Relaxed structures: F-43m AlAs(110) on F-43m BeS(110)

3 cells of AlAs(110) on 4 of BeS(110), with [1-1-2] along [1-10]; the film is strained by −0.9% and −0.9% in the plane and +0.6% along its normal. The learned potential PET-MAD placed the film on the substrate, for up to three pairs of terminations. DFT then relaxed up to 6 Å on each side of the interface, with the rest of the substrate held and the rest of the film rigid, and the same atoms of each slab alone.

The interface (27 Al, 27 As, 44 Be and 44 S atoms), relaxed in r2SCAN+rVV10:
142
Lattice="6.8798 0 0 0 9.7294 0 0 0 50.4" pbc="T T F"
S 1.717 3.59 7.41
S 5.157 3.59 7.41
S 1.717 8.455 7.41
S 5.157 8.455 7.41
Be 3.438 4.526 7.901
Be 6.877 4.526 7.901
Be 3.438 9.39 7.901
Be 6.877 9.39 7.901
S 0.002 1.22 9.218
S 3.441 1.22 9.218
Be 1.722 2.434 9.16
Be 5.162 2.434 9.16
S 0.002 6.085 9.218
S 3.441 6.085 9.218
Be 1.722 7.299 9.16
Be 5.162 7.299 9.16
S 1.72 3.641 10.916
S 5.16 3.641 10.916
Be 0.001 4.861 10.946
Be 3.441 4.861 10.946
S 1.72 8.506 10.916
S 5.16 8.506 10.916
Be 0.001 9.726 10.946
Be 3.441 9.726 10.946
S 0 1.216 12.639
S 3.44 1.216 12.639
Be 1.72 2.432 12.639
Be 5.16 2.432 12.639
S 0 6.081 12.639
S 3.44 6.081 12.639
Be 1.72 7.297 12.639
Be 5.16 7.297 12.639
Be 0 0 14.359
Be 3.44 0 14.359
S 1.72 3.649 14.359
S 5.16 3.649 14.359
Be 0 4.865 14.359
Be 3.44 4.865 14.359
S 1.72 8.513 14.359
S 5.16 8.513 14.359
S 0 1.216 16.079
S 3.44 1.216 16.079
Be 1.72 2.432 16.079
Be 5.16 2.432 16.079
S 0 6.081 16.079
S 3.44 6.081 16.079
Be 1.72 7.297 16.079
Be 5.16 7.297 16.079
Be 0 0 17.799
Be 3.44 0 17.799
S 1.72 3.649 17.799
S 5.16 3.649 17.799
Be 0 4.865 17.799
Be 3.44 4.865 17.799
S 1.72 8.513 17.799
S 5.16 8.513 17.799
S 0 1.216 19.519
S 3.44 1.216 19.519
Be 1.72 2.432 19.519
Be 5.16 2.432 19.519
S 0 6.081 19.519
S 3.44 6.081 19.519
Be 1.72 7.297 19.519
Be 5.16 7.297 19.519
Be 3.428 0.003 21.229
S 5.157 3.653 21.18
Be 6.872 4.87 21.188
Be 0.023 9.701 21.244
S 1.709 3.655 21.262
Be 3.435 4.88 21.27
S 1.739 8.487 21.263
S 5.151 8.52 21.253
Be 5.206 2.319 22.797
S 3.427 1.232 22.91
S 6.862 6.18 22.881
S 0.033 1.144 22.971
Be 1.706 2.435 23.011
Be 1.758 7.27 23.015
Be 5.1 7.348 23.01
S 3.456 6.066 23.051
Be 0.031 4.58 24.025
S 5.264 3.516 24.408
Be 3.377 0.171 24.693
Be 3.588 4.712 24.739
S 1.657 8.545 24.733
Be 6.792 0.083 24.829
S 1.689 3.739 24.761
S 5.083 8.561 24.765
Al 6.597 3.687 26.613
Al 2.569 1.045 26.701
As 0.091 1.327 26.712
As 4.508 5.09 26.781
Al 4.557 7.466 26.787
As 2.273 8.264 26.979
As 1.002 4.724 28.573
Al 0.954 7.141 28.721
Al 5.805 0.852 28.763
As 3.539 1.75 28.814
Al 3.379 4.179 28.756
As 5.655 8.172 28.809
Al 2.3 0.841 30.709
Al 6.851 4.068 30.712
As 2.203 8.101 30.655
As 0.011 1.645 30.779
As 4.545 4.894 30.765
Al 4.505 7.308 30.771
Al 5.698 0.831 32.745
As 3.397 1.634 32.745
Al 3.405 4.074 32.745
As 1.103 4.877 32.745
Al 1.112 7.317 32.745
As 5.69 8.12 32.745
Al 2.259 0.831 34.761
As 6.837 1.634 34.76
Al 6.845 4.074 34.761
As 4.543 4.877 34.76
Al 4.552 7.317 34.761
As 2.25 8.12 34.76
Al 5.698 0.831 36.776
As 3.397 1.634 36.776
Al 3.405 4.074 36.776
As 1.103 4.877 36.776
Al 1.112 7.317 36.776
As 5.69 8.12 36.776
Al 2.245 0.818 38.765
As 6.814 1.616 38.81
Al 6.832 4.062 38.765
As 4.52 4.859 38.81
Al 4.539 7.305 38.765
As 2.227 8.102 38.81
As 3.403 1.636 40.774
As 1.11 4.879 40.774
As 5.696 8.123 40.774
Al 5.712 0.836 40.898
Al 3.419 4.079 40.898
Al 1.125 7.322 40.898
Al 1.902 0.575 42.34
Al 6.489 3.819 42.34
Al 4.195 7.062 42.34
As 6.691 1.529 43.039
As 4.398 4.772 43.039
As 2.104 8.016 43.039

The strained slab of F-43m AlAs(110) alone (27 Al and 27 As atoms), relaxed in r2SCAN+rVV10:
54
Lattice="6.8798 0 0 0 9.7294 0 0 0 30.24" pbc="T T F"
As 6.689 1.538 6.835
As 4.396 4.781 6.836
As 2.101 8.025 6.835
Al 1.912 0.593 7.518
Al 6.498 3.835 7.519
Al 4.204 7.079 7.518
Al 5.714 0.846 8.984
Al 3.42 4.089 8.984
Al 1.127 7.333 8.984
As 3.404 1.645 9.097
As 1.11 4.889 9.098
As 5.696 8.131 9.097
Al 2.249 0.829 11.112
As 6.813 1.625 11.066
Al 6.835 4.072 11.112
As 4.52 4.869 11.066
Al 4.542 7.315 11.112
As 2.227 8.112 11.066
Al 5.697 0.838 13.105
As 3.396 1.641 13.105
Al 3.404 4.081 13.105
As 1.102 4.884 13.105
Al 1.111 7.324 13.105
As 5.689 8.127 13.105
Al 2.257 0.838 15.12
As 6.835 1.641 15.12
Al 6.844 4.081 15.12
As 4.542 4.884 15.12
Al 4.551 7.324 15.12
As 2.249 8.127 15.12
Al 5.697 0.838 17.135
As 3.396 1.641 17.135
Al 3.404 4.081 17.135
As 1.102 4.884 17.135
Al 1.111 7.324 17.135
As 5.689 8.127 17.135
Al 2.244 0.826 19.124
Al 6.831 4.069 19.124
Al 4.537 7.312 19.124
As 6.812 1.623 19.17
As 4.519 4.866 19.17
As 2.226 8.109 19.17
As 3.402 1.643 21.133
As 1.109 4.886 21.133
As 5.695 8.13 21.133
Al 5.711 0.843 21.258
Al 3.417 4.086 21.258
Al 1.124 7.33 21.258
Al 1.901 0.583 22.7
Al 6.487 3.826 22.7
Al 4.194 7.069 22.7
As 6.69 1.536 23.398
As 4.396 4.78 23.398
As 2.103 8.023 23.398
